Relaxed structures: amorphous SiO2/HfO2 with an oxide layer of 50% Li and 50% Y

Each slab has the added oxide between SiO2 below and HfO2 above. Learned potentials melted, quenched and relaxed it. DFT then relaxed only its middle, for up to 12 steps.

A slab (Hf24Li4O104Si24Y4), relaxed in r2SCAN:
160
Lattice="10.5 0 0 0 10.5 0 0 0 28" pbc="T T F"
O 6.786 10.088 5.148
O 4.285 0.281 5.341
O 1.712 0.873 5.277
O 9.535 0.22 5.353
O 4.627 8.132 5.407
O 7.779 2.079 5.707
O 3.583 2.873 5.7
O 4.343 5.45 5.655
O 2.183 6.984 5.723
Si 5.308 9.598 5.759
Si 8.001 0.454 5.886
Si 3.167 1.306 5.909
O 9.868 6.897 6.032
Si 0.483 0.132 6.088
Si 3.774 6.914 6.119
O 8.024 4.979 6.299
O 0.832 9.074 6.361
Si 4.42 4.039 6.483
Si 0.841 7.464 6.511
Si 7.532 3.424 6.631
O 5.934 3.531 6.689
Si 8.569 6.41 6.922
O 7.524 7.674 7.164
O 5.565 9.463 7.356
O 7.997 10.326 7.415
O 0.487 0.898 7.535
O 3.092 1.121 7.514
O 3.866 6.94 7.763
Si 7.041 9.083 7.917
O 8.294 2.97 7.983
O 3.903 4.361 7.997
O 1.005 6.893 8.034
O 9.058 6.115 8.432
Si 1.804 0.98 8.479
Li 8.688 1.458 8.714
Si 3.947 5.738 8.87
Si 10.36 6.719 9.165
O 1.655 10.087 9.37
O 7.175 9.102 9.491
O 1.819 2.177 9.553
O 5.36 5.829 9.619
O 10.147 8.204 9.871
O 2.79 5.898 9.967
Si 0.609 9.451 10.446
O 0.296 5.77 10.451
O 4.878 8.748 10.847
Si 6.467 8.652 10.866
O 10.065 0.087 11.013
Si 2.317 2.296 11.091
Si 1.794 5.385 11.116
Si 5.883 5.932 11.148
O 3.854 1.788 11.239
O 6.99 7.133 11.192
O 6.784 4.613 11.426
O 2.072 3.846 11.476
O 6.552 1.923 11.582
O 1.34 8.751 11.695
O 1.537 1.318 12.088
O 9.733 2.499 12.143
O 7.137 9.553 12.05
O 4.666 6.083 12.179
Si 10.444 1.023 12.335
Si 5.08 1.671 12.268
Y 3.479 8.04 12.296
Si 6.675 3.357 12.38
O 1.836 6.309 12.429
Y 10.3 7.164 12.546
O 5.17 3.14 13.083
O 5.118 0.305 13.16
O 9.802 5.119 13.216
Si 9.389 3.548 13.342
O 7.766 3.456 13.534
Si 6.322 9.599 13.452
O 5.417 8.304 13.703
O 10.203 0.382 13.768
Li 4.545 5.027 13.769
O 3.061 8.969 14.362
O 9.675 7.287 14.633
O 7.416 9.694 14.64
O 10.061 3.194 14.736
O 2.348 2.001 14.842
O 1.772 4.777 15.176
Hf 3.511 0.338 15.252
O 5.176 6.026 15.301
O 5.17 1.402 15.481
Hf 10.298 5.321 15.507
Hf 4.319 7.816 15.527
Y 10.415 1.236 15.797
Si 2.263 3.35 15.778
Hf 8.546 8.538 15.875
O 4.81 9.545 16.438
O 8.404 1.719 16.626
O 8.735 4.63 16.63
O 2.93 7.14 16.75
O 0.992 2.99 16.753
O 3.541 3.354 16.773
Y 6.459 5.121 16.765
O 9.969 9.619 16.805
Hf 6.421 1.04 16.919
O 7.66 7.061 16.91
O 2.463 10.442 16.883
O 10.493 6.634 17.09
Li 1.294 8.171 17.207
O 7.433 9.779 17.305
O 6.356 3.029 17.618
Li 6.697 8.265 18.129
Hf 8.511 3.062 18.284
O 4.967 1.03 18.387
O 4.946 5.113 18.355
Hf 3.746 9.845 18.383
O 10.178 1.574 18.531
Hf 9.083 6.278 18.477
O 4.899 8.092 18.514
Hf 4.361 3.085 18.564
Hf 3.574 6.576 18.568
Hf 8.972 10.262 18.563
Hf 1.095 3.043 18.736
O 10.137 4.413 18.775
O 7.658 4.9 19.01
O 7.685 1.265 19.089
O 2.581 1.662 19.087
O 2.496 4.629 19.066
O 8.452 8.265 19.076
O 2.385 8.365 19.071
O 3.809 3.067 20.703
O 9.06 3.063 20.699
O 3.81 6.566 20.701
O 9.059 6.562 20.7
O 3.809 10.065 20.702
O 9.059 10.062 20.7
O 1.281 3.063 20.898
O 6.532 3.063 20.897
O 1.282 6.565 20.896
O 6.53 6.563 20.895
O 1.281 10.065 20.897
O 6.53 10.063 20.895
Hf 2.394 1.315 21.186
Hf 7.644 1.313 21.182
Hf 2.394 4.816 21.186
Hf 7.645 4.813 21.182
Hf 2.395 8.315 21.185
Hf 7.644 8.314 21.182
Hf 5.059 3.063 22.287
Hf 10.307 3.063 22.285
Hf 5.058 6.562 22.286
Hf 10.306 6.562 22.285
Hf 5.058 10.062 22.286
Hf 10.308 10.062 22.286
O 0.952 1.313 22.709
O 3.76 1.316 22.66
O 6.202 1.313 22.708
O 9.009 1.316 22.657
O 0.951 4.813 22.708
O 3.76 4.82 22.661
O 6.202 4.812 22.707
O 9.01 4.815 22.658
O 0.952 8.314 22.709
O 3.761 8.316 22.661
O 6.203 8.312 22.705
O 9.01 8.314 22.657

A slab (Hf24Li4O104Si24Y4), relaxed in r2SCAN:
160
Lattice="10.5 0 0 0 10.5 0 0 0 28" pbc="T T F"
O 10.209 9.089 5.228
O 7.659 10.104 5.219
O 9.969 1.146 5.316
O 5.818 1.536 5.333
O 5.078 9.391 5.293
O 4.571 6.675 5.41
O 2.568 8.235 5.429
O 1.618 2.688 5.579
Si 9.177 10.267 5.749
Si 6.171 0 5.794
O 4.926 4.071 5.78
O 2.42 5.132 5.82
Si 4.148 8.184 5.883
Si 1.2 8.951 5.943
O 7.561 3.459 5.968
O 1.77 10.483 5.955
Si 0.911 1.338 6.085
Si 6.017 2.934 6.173
Si 4.015 5.354 6.198
Si 1.333 4.062 6.413
O 10.188 4.301 6.42
Si 8.727 3.839 7.057
O 0.701 8.116 7.247
O 6.209 0.022 7.424
O 9.097 10.41 7.389
O 4.386 8.223 7.505
O 0.667 1.459 7.684
O 5.759 2.565 7.743
O 4.184 5.686 7.806
O 1.819 3.884 7.935
O 8.077 5.046 7.918
O 8.884 2.545 8.031
Si 9.695 1.157 8.275
Si 5.887 1.155 8.534
Si 4.749 7.035 8.566
O 1.638 6.362 8.84
O 6.361 6.863 8.776
Si 0.97 7.788 8.781
Si 8.023 6.358 8.895
O 9.397 7.267 8.944
O 4.411 0.838 9.187
Si 1.498 4.808 9.241
O 6.981 1.083 9.686
O 10.46 4.602 9.688
O 9.755 1.036 9.886
O 1.529 8.753 9.867
O 4.226 7.179 10.043
O 8.017 5.564 10.399
O 2.426 4.622 10.544
Si 3.896 0.886 10.718
Si 9.412 4.846 10.901
Li 6.113 6.07 10.948
O 2.587 0.038 11.098
O 3.5 2.384 11.101
Si 6.663 1.248 11.263
Si 9.45 1.68 11.366
O 9.192 3.327 11.447
Si 1.935 9.084 11.435
O 6.408 2.819 11.515
O 5.255 0.438 11.576
Si 3.184 3.827 11.712
Li 4.255 7.206 11.79
O 8.078 0.924 11.961
O 10.066 5.945 11.969
O 4.631 4.534 12.112
O 0.503 8.616 12.12
O 0.121 1.304 12.347
O 3.084 8.503 12.442
O 5.946 6.91 12.735
Si 10.002 7.443 12.72
O 8.475 8.064 12.728
Si 5.721 3.476 12.816
O 2.417 3.763 13.128
Si 6.961 7.968 13.42
O 4.963 2.282 13.621
O 6.096 9.349 13.63
O 6.688 4.236 13.821
O 2.529 0.401 14.04
Hf 4.111 9.454 14.007
O 0.039 7.081 14.206
Y 0.318 0.854 14.352
Hf 3.2 2.251 14.699
Y 1.034 4.944 14.68
Y 5.714 5.744 14.95
O 7.267 7.314 14.894
Li 6.124 1.454 15.052
O 1.289 2.776 15.111
O 3.955 7.788 15.078
O 9.22 1.93 15.513
O 4.09 3.978 15.492
O 4.507 0.439 15.551
O 9.791 9.776 15.58
O 9.735 5.058 15.8
Y 9.179 7.637 15.955
Hf 8.699 3.614 16.578
O 7.129 5.079 16.635
O 2.143 5.694 16.566
O 7.131 1.961 16.751
Hf 8.784 0.436 16.893
O 2.165 9.221 16.851
O 7.598 9.298 16.881
O 2.855 2.069 17.037
Hf 3.227 7.427 16.973
Hf 3.646 0.113 17.344
Hf 3.44 4.213 17.343
O 4.664 5.993 17.384
O 4.669 8.757 17.634
O 10.028 3.008 17.903
O 10.23 7.667 17.895
O 10.426 0.342 18.09
Hf 6.375 5.458 18.423
O 5.15 0.539 18.547
Hf 1.152 2.094 18.476
O 5.054 3.715 18.454
Hf 0.922 9.057 18.49
Hf 6.434 9.208 18.453
Hf 6.337 2.15 18.552
Li 0.881 6.031 18.647
O 7.68 0.428 18.93
O 2.176 3.819 18.912
O 7.612 3.841 18.909
O 7.147 7.317 18.868
O 2.33 7.489 18.883
O 2.323 0.341 18.977
O 1.112 2.113 20.592
O 6.363 2.115 20.596
O 1.117 5.616 20.595
O 6.366 5.613 20.596
O 1.115 9.117 20.595
O 6.366 9.116 20.597
O 3.641 2.115 20.794
O 8.891 2.114 20.792
O 3.644 5.613 20.793
O 8.894 5.614 20.79
O 3.644 9.115 20.793
O 8.892 9.114 20.799
Hf 2.53 0.363 21.078
Hf 7.78 0.364 21.082
Hf 2.53 3.864 21.079
Hf 7.779 3.864 21.079
Hf 2.532 7.364 21.079
Hf 7.781 7.364 21.081
Hf 5.115 2.114 22.184
Hf 10.367 2.113 22.18
Hf 5.118 5.612 22.182
Hf 10.366 5.613 22.18
Hf 5.117 9.114 22.182
Hf 10.37 9.113 22.183
O 1.165 0.365 22.552
O 3.972 0.364 22.605
O 6.414 0.366 22.554
O 9.224 0.366 22.608
O 1.162 3.863 22.55
O 3.971 3.864 22.608
O 6.413 3.863 22.553
O 9.222 3.864 22.603
O 1.164 7.365 22.551
O 3.974 7.365 22.605
O 6.414 7.362 22.553
O 9.223 7.361 22.607

A slab (Hf24Li4O104Si24Y4), relaxed in r2SCAN:
160
Lattice="10.5 0 0 0 10.5 0 0 0 29" pbc="T T F"
O 7.376 3.233 5.264
O 6.539 0.26 5.673
Si 7.037 1.801 6.05
O 9.09 5.178 6.165
O 6.461 5.6 6.219
Si 7.638 4.477 6.305
O 8.537 1.467 6.577
O 10.352 9.984 6.634
O 4.227 7.091 6.678
O 6.605 8.215 6.737
O 5.668 2.308 6.789
O 0.634 2.072 6.858
O 10.481 7.232 6.893
Si 6.073 9.755 6.889
Si 5.798 6.813 7.048
O 4.453 9.65 7.026
Si 9.944 0.983 7.164
O 2.06 8.692 7.16
O 3.15 3.108 7.255
O 0.946 4.693 7.266
Si 10.15 5.696 7.29
Si 0.469 8.68 7.41
Si 3.575 8.362 7.496
Si 1.544 3.213 7.596
O 7.687 3.846 7.803
Si 4.573 2.698 7.915
O 6.627 10.364 8.305
O 5.784 6.479 8.655
O 9.738 0.863 8.764
O 5.279 3.87 8.83
O 9.519 5.755 8.783
O 4.537 1.378 8.871
O 0.088 8.867 8.992
O 3.736 7.984 9.085
O 1.504 2.949 9.183
Si 6.876 3.673 9.188
Si 5.978 0.838 9.437
O 7.006 2.111 9.576
Si 0.114 10.329 9.702
Si 4.581 6.791 9.84
O 1.574 0.546 10.032
O 3.544 5.505 10.134
O 7.586 4.666 10.252
Si 8.947 5.531 10.269
Si 1.562 2.125 10.549
O 6.043 0.207 10.939
O 9.816 10.137 11.061
O 2.796 2.962 11.233
O 5.105 7.338 11.243
Si 3.269 4.545 11.437
O 0.194 2.153 11.457
O 9.51 6.022 11.591
Si 9.873 0.87 12.106
O 6.297 2.557 12.156
O 4.716 4.501 12.179
Si 6.737 1.016 12.261
O 8.334 1.163 12.41
O 2.231 5.181 12.505
Y 4.686 9.056 12.723
O 2.569 9.631 12.75
Li 5.565 6.183 12.947
Si 5.53 3.521 13.186
O 6.08 0.202 13.449
O 0.137 0.352 13.392
Li 9.671 6.096 13.831
O 6.227 7.682 13.883
Si 1.68 10.329 13.881
O 4.579 2.55 14.055
O 6.424 4.467 14.098
Si 2.427 5.455 14.122
O 2.28 1.338 14.151
O 3.83 6.251 14.285
O 1.034 5.987 14.753
Si 3.192 2.412 14.915
O 2.449 3.901 14.86
O 8.924 7.615 14.942
O 4.216 9.357 14.885
Si 7.348 7.836 15.122
Li 10.034 0.319 15.178
O 1.124 9.523 15.166
O 9.136 4.518 15.316
Y 5.47 0.497 15.691
Hf 4.66 7.65 15.697
Hf 7.356 4.393 15.948
O 6.75 9.12 15.903
O 6.653 6.56 16.082
O 10.203 1.849 16.169
Y 0.508 3.93 16.242
Y 0.618 7.733 16.221
O 3.64 1.89 16.329
O 2.816 7.386 16.379
O 6.826 2.469 16.473
O 4.932 8.055 17.745
O 7.826 5.059 17.812
O 1.59 5.408 17.779
O 8.414 0.136 17.931
O 5.311 0.383 17.905
O 1.459 0.333 18.041
Hf 10.218 1.282 18.039
O 4.802 5.556 18.042
Li 3.08 1.529 18.201
O 0.62 3.05 18.293
Hf 3.052 6.901 18.319
Hf 6.674 6.859 18.334
O 8.486 7.785 18.348
Hf 6.946 1.568 18.365
O 1.172 8.024 18.359
O 8.739 2.467 18.995
O 3.176 3.167 19.28
O 6.336 3.119 19.437
Hf 1.47 4.352 19.491
Hf 8.298 9.362 19.523
Hf 4.909 9.579 19.472
Hf 4.73 4.284 19.584
Hf 8.301 4.294 19.604
Hf 1.604 9.583 19.552
O 3.301 8.335 19.705
O 6.489 8.315 19.771
O 3.256 0.298 20.044
O 6.732 0.306 20.042
O 10.091 5.172 20.021
O 6.674 5.621 20.048
O 10.144 10.395 19.959
O 3.074 5.64 20.066
O 1.394 4.321 21.702
O 4.888 4.321 21.701
O 8.391 4.326 21.696
O 1.389 9.572 21.698
O 4.897 9.573 21.697
O 8.388 9.574 21.699
O 1.39 1.597 21.898
O 4.894 1.597 21.892
O 8.392 1.602 21.883
O 1.394 6.846 21.894
O 4.891 6.848 21.89
O 8.391 6.849 21.891
Hf 3.141 0.484 22.181
Hf 6.644 0.481 22.181
Hf 10.139 0.484 22.182
Hf 3.142 5.732 22.186
Hf 6.64 5.733 22.181
Hf 10.141 5.735 22.181
Hf 1.391 3.07 23.286
Hf 4.893 3.066 23.283
Hf 8.391 3.068 23.278
Hf 1.392 8.318 23.282
Hf 4.893 8.318 23.281
Hf 8.39 8.318 23.283
O 3.143 1.919 23.709
O 6.646 1.917 23.706
O 10.136 1.92 23.709
O 3.141 4.36 23.66
O 6.64 4.359 23.652
O 10.14 4.362 23.653
O 3.143 7.17 23.709
O 6.64 7.167 23.708
O 10.141 7.17 23.707
O 3.142 9.611 23.65
O 6.641 9.61 23.657
O 10.136 9.611 23.654

A slab (Hf24Li4O104Si24Y4), relaxed in r2SCAN:
160
Lattice="10.5 0 0 0 10.5 0 0 0 28" pbc="T T F"
O 6.931 1.698 5.046
O 6.355 4.455 5.276
O 7.755 9.486 5.27
O 8.863 3.273 5.395
O 6.727 7.056 5.545
O 9.401 7.14 5.633
Si 7.271 3.165 5.69
Si 6.895 0.259 5.848
O 5.298 10.439 5.85
O 0.881 2.665 5.883
Si 8.002 7.991 5.932
O 4.234 6.1 5.96
Si 5.842 5.8 6.091
O 1.516 6.285 6.099
O 3.029 1.208 6.468
Si 10.006 3.238 6.532
O 3.01 3.944 6.49
Si 10.464 6.344 6.639
Si 2.876 5.554 6.684
Si 2.219 2.569 6.802
O 10.113 4.796 6.978
Si 4.367 0.51 7.053
O 7.133 3.147 7.303
O 7.339 0.576 7.406
O 8.03 8.326 7.517
O 6.109 5.636 7.678
O 9.803 2.257 7.851
O 5.075 1.674 7.956
O 4.183 9.731 8.015
O 10.271 7.116 8.063
Si 6.678 1.872 8.173
O 2.779 5.827 8.284
O 1.797 2.549 8.382
Si 8.895 7.682 8.721
Si 0.384 2.202 9.118
Si 6.278 6.24 9.14
O 5.351 7.57 9.182
Si 4.166 8.713 9.27
O 2.674 8.091 9.412
O 7.829 6.696 9.471
O 0.274 0.686 9.679
O 6.763 2.35 9.727
Si 2.508 6.471 9.738
O 9.313 8.838 9.767
O 5.95 4.978 10.093
O 1.091 5.839 10.249
O 0.258 3.29 10.316
Li 7.382 9.35 10.536
O 4.636 9.578 10.54
Si 9.939 10.134 10.6
Si 6.243 3.537 10.753
O 3.575 6.228 10.9
O 8.564 0.3 11.086
Si 0.662 4.615 11.247
O 4.941 3.064 11.623
O 7.437 3.73 11.801
O 0.4 9.615 11.791
O 9.73 5.04 11.925
Si 5.071 9.482 12.106
O 6.607 8.944 12.21
O 5.378 0.608 12.398
O 1.757 4.37 12.409
Si 8.617 4.258 12.783
Y 7.633 0.771 12.921
Si 4.809 2.074 12.927
Y 3.02 6.373 12.87
O 1.183 7.353 12.941
O 3.891 8.961 13.04
Li 7.659 7.556 13.115
Si 0.449 8.752 13.208
O 9.177 2.805 13.321
Li 1.837 2.866 13.521
O 3.365 1.864 13.601
O 9.337 8.523 13.63
O 6.058 2.44 13.951
O 8.067 5.163 13.998
O 4.985 6.205 14.065
O 9.417 0.528 14.277
O 1.247 9.53 14.389
Li 5.878 4.34 14.539
Si 9.574 2.066 14.754
Y 3.19 10.327 14.822
O 7.006 10.366 14.914
O 7.093 7.563 15.137
O 0.514 2.595 15.24
Si 5.487 7.205 15.225
Hf 8.604 9.25 15.365
O 4.541 8.513 15.536
O 8.391 2.398 15.808
Hf 6.478 1.616 15.972
Y 8.383 5.793 16.066
O 4.55 1.116 16.232
O 9.609 7.535 16.374
O 5.79 3.478 16.574
O 5.257 6.368 16.635
O 9.595 10.037 16.929
O 2.434 4.318 17.022
O 2.35 9.592 17.008
O 2.3 1.761 17.112
O 9.605 4.296 17.091
O 2.284 7.082 17.106
Hf 0.854 3.159 17.223
Hf 4.046 2.949 17.422
Hf 3.914 8.274 17.457
Hf 0.61 8.432 17.496
O 7.081 0.625 17.67
O 6.007 8.226 18.063
O 7.685 5.577 18.405
Hf 5.698 5.992 18.545
Hf 2.358 0.459 18.639
Hf 9.147 0.531 18.645
Hf 2.288 5.72 18.639
O 4.266 4.63 18.712
O 0.409 1.921 18.889
O 4.061 9.756 18.877
O 0.604 9.895 18.926
Hf 9.14 4.327 19.024
O 0.702 4.478 18.993
Hf 6.142 9.991 18.973
O 4.019 1.924 19.117
O 8.18 2.498 19.114
O 3.966 7.07 19.145
O 0.771 7.205 19.103
O 7.969 9.65 19.503
O 2.439 0.763 20.77
O 5.941 0.764 20.769
O 9.437 0.758 20.767
O 2.433 6.012 20.767
O 5.94 6.015 20.765
O 9.442 6.008 20.765
O 2.44 3.289 20.958
O 5.939 3.29 20.956
O 9.439 3.284 20.961
O 2.439 8.539 20.959
O 5.939 8.541 20.956
O 9.441 8.535 20.958
Hf 4.187 7.424 21.248
Hf 7.688 7.422 21.246
Hf 0.689 2.17 21.25
Hf 4.189 2.173 21.25
Hf 7.688 2.171 21.252
Hf 0.688 7.419 21.251
Hf 2.438 4.756 22.349
Hf 5.939 4.757 22.346
Hf 9.439 4.755 22.35
Hf 5.94 10.007 22.35
Hf 9.439 10.004 22.35
Hf 2.439 10.006 22.351
O 0.687 0.796 22.722
O 4.189 0.798 22.721
O 7.689 0.798 22.725
O 0.686 6.046 22.726
O 4.187 6.048 22.717
O 7.688 6.049 22.718
O 0.69 3.605 22.776
O 4.189 3.607 22.776
O 7.686 3.608 22.776
O 0.69 8.855 22.778
O 4.19 8.856 22.777
O 7.688 8.856 22.773

A slab (Hf24Li4O104Si24Y4), relaxed in r2SCAN:
160
Lattice="10.5 0 0 0 10.5 0 0 0 29" pbc="T T F"
O 0.493 5.216 5.453
O 2.573 7.153 5.641
O 10.473 7.84 5.896
O 10.097 2.412 6.056
Si 1.056 6.641 6.078
O 5.292 7.533 6.16
O 3.752 9.564 6.193
O 7.954 8.522 6.306
Si 0.107 3.94 6.445
O 7.368 5.939 6.521
Si 3.743 7.962 6.493
O 5.491 1.182 6.659
Si 6.806 7.455 6.776
Si 9.496 8.738 6.848
O 10.063 10.273 6.783
O 2.925 1.389 6.932
Si 4.159 0.345 7.085
O 1.523 3.655 7.149
O 8.011 1.134 7.193
Si 9.605 1.288 7.165
O 6.892 3.44 7.313
O 9.396 4.462 7.383
Si 7.82 4.749 7.546
Si 6.64 1.864 7.59
O 1.114 6.364 7.67
Si 2.595 2.684 7.822
O 3.906 3.559 8.142
O 3.295 7.754 8.057
O 6.683 7.696 8.388
O 9.544 8.254 8.409
O 5.128 5.672 8.61
O 4.412 10.347 8.621
O 10.08 1.79 8.659
Si 2.109 6.927 8.802
O 7.615 5.301 9.064
O 6.284 1.548 9.156
O 2.072 2.208 9.258
Si 4.027 4.717 9.262
Si 6.416 6.373 9.272
O 2.695 5.603 9.54
O 1.315 7.924 9.747
Si 5.38 0.381 9.812
Si 0.541 2.242 9.891
Si 9.98 7.838 9.967
O 10.116 6.225 10.291
O 8.367 7.988 10.416
O 6.201 9.617 10.359
O 0.143 3.644 10.588
Li 1.814 9.419 10.743
O 4.526 4.294 10.759
O 6.002 6.537 10.832
O 0.476 1.04 11.011
O 4.566 0.961 11.104
Si 7.559 9.161 11.098
O 10.471 8.984 11.2
O 8.434 0.05 11.284
Si 10.053 5.003 11.348
Si 9.99 10.447 11.724
Si 5.078 5.561 11.758
O 8.545 4.688 11.88
Li 4.911 2.843 12.16
O 3.862 6.312 12.419
O 7.217 8.522 12.523
O 2.67 9.296 12.475
O 0.417 5.479 12.647
O 6.009 4.631 12.723
Hf 4 0.144 12.827
Y 1.98 7.154 12.964
Si 7.58 4.326 13.143
O 10.196 0.028 13.326
O 7.698 2.763 13.471
O 3.832 1.985 13.632
O 5.595 10.114 13.774
Si 6.772 9.024 13.965
O 10.24 8.006 14.225
O 7.938 5.279 14.425
Si 9.724 9.49 14.527
O 8.056 9.853 14.6
O 6.365 7.776 14.82
Y 10.218 5.73 14.864
O 1.95 6.255 14.879
Si 4.201 2.188 15.227
Y 7.865 1.798 15.33
O 5.756 2.626 15.493
O 9.56 3.029 15.931
O 10.074 10.205 15.933
O 4.071 0.69 15.956
O 3.333 3.352 15.954
O 5.017 5.589 16.095
Hf 6.9 6.338 16.067
Hf 3.046 5.484 16.454
O 9.002 6.581 16.497
O 0.907 4.976 16.962
O 6.671 1.077 17.467
O 6.414 7.874 17.485
O 1.265 1.244 17.616
Hf 0.112 3.06 17.571
Y 5.241 3.515 17.573
O 6.989 4.874 17.612
Hf 4.847 0.084 17.691
O 3.095 7.193 17.684
O 0.526 8.275 17.825
Hf 10.309 10.24 17.894
Hf 10.231 6.308 18.085
O 9.28 1.594 18.294
O 3.668 4.73 18.283
Li 4.805 6.442 18.35
O 4.147 1.722 18.506
O 9.494 4.394 18.61
O 3.361 9.797 18.76
O 8.595 9.707 18.851
Hf 2.114 8.172 19.047
Hf 7.595 1.079 19.227
Hf 7.227 8.181 19.199
Hf 2.339 1.229 19.315
O 8.666 6.747 19.273
Hf 7.715 4.885 19.424
O 1.293 2.926 19.594
O 6.736 2.982 19.588
O 6.125 10.013 19.571
O 1.001 10.073 19.649
Li 2.416 4.659 19.654
O 6.179 6.412 19.73
O 1.121 6.457 19.652
O 4.442 1.223 21.286
O 9.693 1.22 21.282
O 4.442 4.727 21.288
O 9.694 4.721 21.278
O 4.442 8.223 21.289
O 9.691 8.221 21.279
O 1.722 1.22 21.485
O 6.972 1.219 21.472
O 1.724 4.718 21.482
O 6.973 4.72 21.473
O 1.723 8.221 21.484
O 6.969 8.217 21.48
Hf 0.61 2.969 21.767
Hf 5.857 2.969 21.763
Hf 0.61 6.469 21.764
Hf 5.855 6.467 21.771
Hf 0.609 9.969 21.767
Hf 5.857 9.969 21.766
Hf 3.196 1.219 22.874
Hf 8.443 1.217 22.864
Hf 3.195 4.719 22.875
Hf 8.445 4.717 22.863
Hf 3.195 8.22 22.875
Hf 8.446 8.216 22.865
O 4.492 2.973 23.24
O 9.741 2.972 23.238
O 4.492 6.47 23.25
O 9.741 6.467 23.235
O 4.494 9.972 23.244
O 9.742 9.966 23.238
O 2.05 2.97 23.299
O 7.299 2.967 23.287
O 2.049 6.47 23.295
O 7.3 6.465 23.293
O 2.051 9.97 23.298
O 7.301 9.97 23.288

A slab (Hf24Li4O104Si24Y4), relaxed in r2SCAN:
160
Lattice="10.5 0 0 0 10.5 0 0 0 28" pbc="T T F"
O 1.396 0.926 5.081
O 4.021 1.155 5.123
O 2.792 8.955 5.128
O 6.609 2.054 5.277
O 0.823 3.657 5.387
Si 2.76 0.124 5.542
O 9.337 1.757 5.529
O 4.261 6.503 5.579
O 4.731 3.863 5.652
Si 0.438 2.083 5.772
Si 5.057 2.26 5.809
O 1.676 6.366 5.976
Si 2.963 7.455 5.959
O 9.622 5.495 6.188
Si 7.914 2.068 6.282
Si 0.707 5.04 6.325
Si 5.08 5.308 6.377
O 6.716 5.609 6.389
O 8.079 3.522 6.986
Si 8.201 5.135 6.958
O 2.84 0.066 7.161
O 0.707 1.94 7.354
O 5.08 1.998 7.422
O 3.342 8.028 7.436
O 7.493 1.018 7.473
O 5.368 9.921 7.736
O 1.086 4.467 7.838
O 4.499 5.243 7.906
Si 3.788 9.513 7.929
Si 6.01 0.874 8.152
O 8.447 5.785 8.415
Si 0.792 3.009 8.556
O 6.222 6.936 9.035
Si 5.006 5.897 9.293
O 9.906 2.728 9.427
Si 7.743 6.777 9.524
O 3.426 9.354 9.53
O 9.612 0.04 9.691
O 5.927 0.98 9.702
O 1.877 3.039 9.788
O 8.214 8.331 9.81
O 3.841 6.732 9.979
O 0.153 7.872 10.03
O 5.592 4.686 10.206
Si 9.575 9.028 10.342
Si 9.477 1.503 10.398
O 1.253 5.471 10.604
Si 3.521 8.161 10.691
O 7.987 2.002 10.847
Li 8.415 4.073 10.925
O 7.972 5.945 10.875
Si 6.483 1.405 11.132
Si 1.951 4.072 11.106
Si 0.857 6.922 11.204
O 2.156 7.804 11.519
Si 5.079 4.093 11.642
O 3.488 4.273 11.577
O 5.436 2.495 11.665
O 10.29 1.41 11.823
O 4.538 8.617 11.81
O 9.802 9.449 11.964
O 6.451 0.152 12.085
O 1.194 3.585 12.408
O 10.346 6.763 12.469
O 1.982 10.428 12.535
Si 0.43 0.055 12.561
O 8.763 4.14 12.818
Hf 8.419 6.327 12.789
O 5.909 4.692 12.873
Y 4.289 10.336 12.959
O 7.457 7.98 13.2
Y 7.865 10.015 13.696
Y 10.388 3.036 13.898
O 10.334 0.333 14.124
O 3.995 1.712 14.235
O 7.257 1.751 14.193
Hf 7.236 3.849 14.276
O 7.672 5.847 14.599
O 5.75 9.925 14.659
Si 2.932 2.002 15.429
O 2.017 0.66 15.533
O 1.834 3.222 15.491
O 8.968 3.671 15.469
Y 6.578 7.566 15.5
Hf 5.814 1.301 15.58
O 0.965 8.767 15.624
O 8.464 8.885 15.593
Si 0.654 10.303 15.567
O 5.946 3.445 15.749
Li 10.071 7.586 15.741
O 4.002 2.031 16.679
O 10.254 0.356 16.825
Li 2.635 8.635 16.771
O 7.059 0.743 16.968
O 4.496 7.618 17.026
O 0.132 5.69 17.079
O 7.19 5.974 17.107
O 3.995 9.996 17.308
Hf 8.766 4.413 17.372
O 3.542 4.919 17.358
Hf 8.42 9.85 17.436
Hf 1.621 4.146 17.487
O 6.681 8.701 17.583
Hf 5.424 3.913 17.725
O 10.254 3.16 17.997
O 7.342 3.359 18.094
Si 5.089 9.025 18.095
O 2.07 2.452 18.412
O 1.953 7.705 18.376
O 9.048 8.032 18.387
Hf 3.641 6.564 18.646
Hf 3.658 1.073 18.655
Hf 0.28 1.316 18.759
Hf 0.203 6.843 18.78
Hf 7.14 6.946 18.833
Li 6.83 1.719 19.03
O 5.009 2.529 18.96
O 9.032 0.259 19.141
O 5.488 5.396 19.143
O 1.83 0.097 19.2
O 1.753 5.287 19.198
O 8.862 5.553 19.183
O 5.331 10.347 19.208
O 5.183 7.873 19.309
O 0.117 1.262 20.85
O 0.122 6.513 20.85
O 3.627 1.262 20.852
O 7.117 1.263 20.853
O 3.625 6.511 20.851
O 7.119 6.513 20.851
O 0.122 3.982 21.039
O 3.624 3.981 21.041
O 7.126 3.983 21.043
O 0.117 9.233 21.053
O 3.621 9.233 21.05
O 7.116 9.232 21.052
Hf 1.873 5.096 21.328
Hf 5.374 5.099 21.328
Hf 8.873 5.097 21.329
Hf 1.869 10.344 21.334
Hf 5.369 10.349 21.339
Hf 8.866 10.345 21.336
Hf 0.12 2.51 22.433
Hf 3.621 2.51 22.435
Hf 7.121 2.511 22.437
Hf 0.118 7.756 22.439
Hf 3.62 7.757 22.439
Hf 7.116 7.757 22.44
O 1.87 1.21 22.806
O 5.37 1.214 22.816
O 8.867 1.211 22.809
O 1.869 6.457 22.806
O 5.37 6.459 22.81
O 8.87 6.459 22.808
O 1.87 3.652 22.853
O 5.372 3.657 22.854
O 8.874 3.655 22.859
O 1.869 8.9 22.862
O 5.367 8.904 22.868
O 8.865 8.901 22.864
